Relaxed structures from a DFT study of atomic I adsorbed on Sc/Si-terminated ScSi(010) (axes c < a < b)

They can include metastable forms and reference structures, such as a clean host or a free molecule. Learned potentials proposed many of the starting structures, and made any amorphous part.

A slab (ISc32Si32), relaxed in rev-vdW-DF2 with the first 32 atoms held:
65
Lattice="10.8048 0 0 -0.896 10.7675 0 0 0 22.5" pbc="T T F"
Sc 0.619 0.673 6
Sc 6.022 0.673 6
Sc 3.096 3.365 6
Sc 8.499 3.365 6
Sc 0.171 6.057 6
Sc 5.574 6.057 6
Sc 2.648 8.749 6
Sc 8.051 8.749 6
Si 3.321 0.673 6.562
Si 8.723 0.673 6.562
Si 0.395 3.365 6.562
Si 5.798 3.365 6.562
Si 2.873 6.057 6.562
Si 8.275 6.057 6.562
Si -0.053 8.749 6.562
Si 5.35 8.749 6.562
Si 4.559 2.019 8.182
Si 9.961 2.019 8.182
Si 1.634 4.711 8.182
Si 7.036 4.711 8.182
Si 4.111 7.403 8.182
Si 9.514 7.403 8.182
Si 1.186 10.095 8.182
Si 6.588 10.095 8.182
Sc 1.858 2.019 8.744
Sc 7.26 2.019 8.744
Sc 4.335 4.711 8.744
Sc 9.738 4.711 8.744
Sc 1.41 7.403 8.744
Sc 6.812 7.403 8.744
Sc 3.887 10.095 8.744
Sc 9.289 10.095 8.744
Sc 4.571 2.008 10.927
Sc 1.637 4.708 10.948
Sc 7.039 4.708 10.94
Sc 9.508 7.408 10.927
Sc 1.189 10.092 10.94
Sc 6.591 10.092 10.937
Sc 9.973 2.026 10.952
Sc 4.105 7.39 10.952
Si 1.864 2.015 11.497
Si 7.275 2.019 11.504
Si 4.34 4.705 11.497
Si 9.739 4.711 11.497
Si 1.41 7.402 11.497
Si 6.803 7.397 11.504
Si 3.888 10.08 11.504
Si 9.295 10.104 11.504
Si 3.136 3.329 13.084
Si 0.137 6.088 13.084
Si 0.629 0.693 13.169
Si 6.033 0.662 13.157
Si 8.524 3.371 13.169
Si 5.554 6.046 13.169
Si 2.645 8.724 13.169
Si 8.044 8.755 13.157
Sc 3.333 0.664 13.579
Sc 8.734 0.679 13.589
Sc 5.807 3.353 13.579
Sc 8.271 6.064 13.579
Sc 5.344 8.737 13.589
Sc -0.06 8.753 13.579
Sc 0.463 3.433 13.716
Sc 2.811 5.984 13.716
I 1.638 4.711 16.182

A slab (ISc32Si32), relaxed in rev-vdW-DF2 with the first 32 atoms held:
65
Lattice="10.8048 0 0 -0.896 10.7675 0 0 0 22.5" pbc="T T F"
Sc 0.619 0.673 6
Sc 6.022 0.673 6
Sc 3.096 3.365 6
Sc 8.499 3.365 6
Sc 0.171 6.057 6
Sc 5.574 6.057 6
Sc 2.648 8.749 6
Sc 8.051 8.749 6
Si 3.321 0.673 6.562
Si 8.723 0.673 6.562
Si 0.395 3.365 6.562
Si 5.798 3.365 6.562
Si 2.873 6.057 6.562
Si 8.275 6.057 6.562
Si -0.053 8.749 6.562
Si 5.35 8.749 6.562
Si 4.559 2.019 8.182
Si 9.961 2.019 8.182
Si 1.634 4.711 8.182
Si 7.036 4.711 8.182
Si 4.111 7.403 8.182
Si 9.514 7.403 8.182
Si 1.186 10.095 8.182
Si 6.588 10.095 8.182
Sc 1.858 2.019 8.744
Sc 7.26 2.019 8.744
Sc 4.335 4.711 8.744
Sc 9.738 4.711 8.744
Sc 1.41 7.403 8.744
Sc 6.812 7.403 8.744
Sc 3.887 10.095 8.744
Sc 9.289 10.095 8.744
Sc 4.559 2.02 10.939
Sc 9.962 2.02 10.94
Sc 1.643 4.703 10.926
Sc 4.112 7.404 10.94
Sc 9.514 7.404 10.946
Sc 6.579 10.104 10.926
Sc 7.044 4.72 10.951
Sc 1.179 10.087 10.951
Si 1.856 2.008 11.503
Si 7.263 2.032 11.503
Si 4.347 4.715 11.503
Si 9.741 4.71 11.496
Si 1.412 7.401 11.495
Si 6.811 7.407 11.496
Si 3.876 10.092 11.502
Si 9.287 10.097 11.495
Si 0.209 6.024 13.081
Si 8.015 8.783 13.081
Si 0.613 0.651 13.168
Si 6.014 0.682 13.157
Si 3.106 3.358 13.157
Si 8.506 3.39 13.168
Si 5.598 6.066 13.168
Si 2.627 8.741 13.168
Sc 3.313 0.665 13.589
Sc 8.712 0.682 13.578
Sc 0.407 3.358 13.578
Sc 5.806 3.374 13.59
Sc 2.882 6.047 13.578
Sc 5.342 8.76 13.578
Sc 8.342 6.13 13.715
Sc -0.117 8.679 13.713
I 9.516 7.405 16.18

A slab (ISc32Si32), relaxed in rev-vdW-DF2 with the first 32 atoms held:
65
Lattice="10.8048 0 0 -0.896 10.7675 0 0 0 22.5" pbc="T T F"
Sc 0.619 0.673 6
Sc 6.022 0.673 6
Sc 3.096 3.365 6
Sc 8.499 3.365 6
Sc 0.171 6.057 6
Sc 5.574 6.057 6
Sc 2.648 8.749 6
Sc 8.051 8.749 6
Si 3.321 0.673 6.562
Si 8.723 0.673 6.562
Si 0.395 3.365 6.562
Si 5.798 3.365 6.562
Si 2.873 6.057 6.562
Si 8.275 6.057 6.562
Si -0.053 8.749 6.562
Si 5.35 8.749 6.562
Si 4.559 2.019 8.182
Si 9.961 2.019 8.182
Si 1.634 4.711 8.182
Si 7.036 4.711 8.182
Si 4.111 7.403 8.182
Si 9.514 7.403 8.182
Si 1.186 10.095 8.182
Si 6.588 10.095 8.182
Sc 1.858 2.019 8.744
Sc 7.26 2.019 8.744
Sc 4.335 4.711 8.744
Sc 9.738 4.711 8.744
Sc 1.41 7.403 8.744
Sc 6.812 7.403 8.744
Sc 3.887 10.095 8.744
Sc 9.289 10.095 8.744
Sc 4.557 2.008 10.934
Sc 9.968 2.02 10.935
Sc 1.663 4.705 10.943
Sc 7.045 4.711 10.934
Sc 4.117 7.372 10.943
Sc 9.514 7.423 10.943
Sc 1.163 10.091 10.943
Sc 6.586 10.085 10.935
Si 1.86 2.014 11.515
Si 7.262 2.014 11.519
Si 4.361 4.685 11.53
Si 9.755 4.721 11.458
Si 1.413 7.398 11.493
Si 6.816 7.398 11.515
Si 3.877 10.073 11.457
Si 9.271 10.11 11.529
Si 5.981 0.622 13.068
Si 8.544 3.407 13.069
Si 0.177 6.056 13.148
Si 2.648 8.741 13.149
Si 0.593 0.679 13.183
Si 3.127 3.35 13.183
Si 5.589 6.025 13.183
Si 8.041 8.772 13.183
Sc 3.317 0.653 13.578
Sc 0.403 3.376 13.579
Sc 2.875 6.052 13.581
Sc 8.293 6.059 13.578
Sc -0.05 8.744 13.581
Sc 5.338 8.737 13.579
Sc 8.645 0.742 13.724
Sc 5.88 3.287 13.725
I 7.264 2.012 16.165
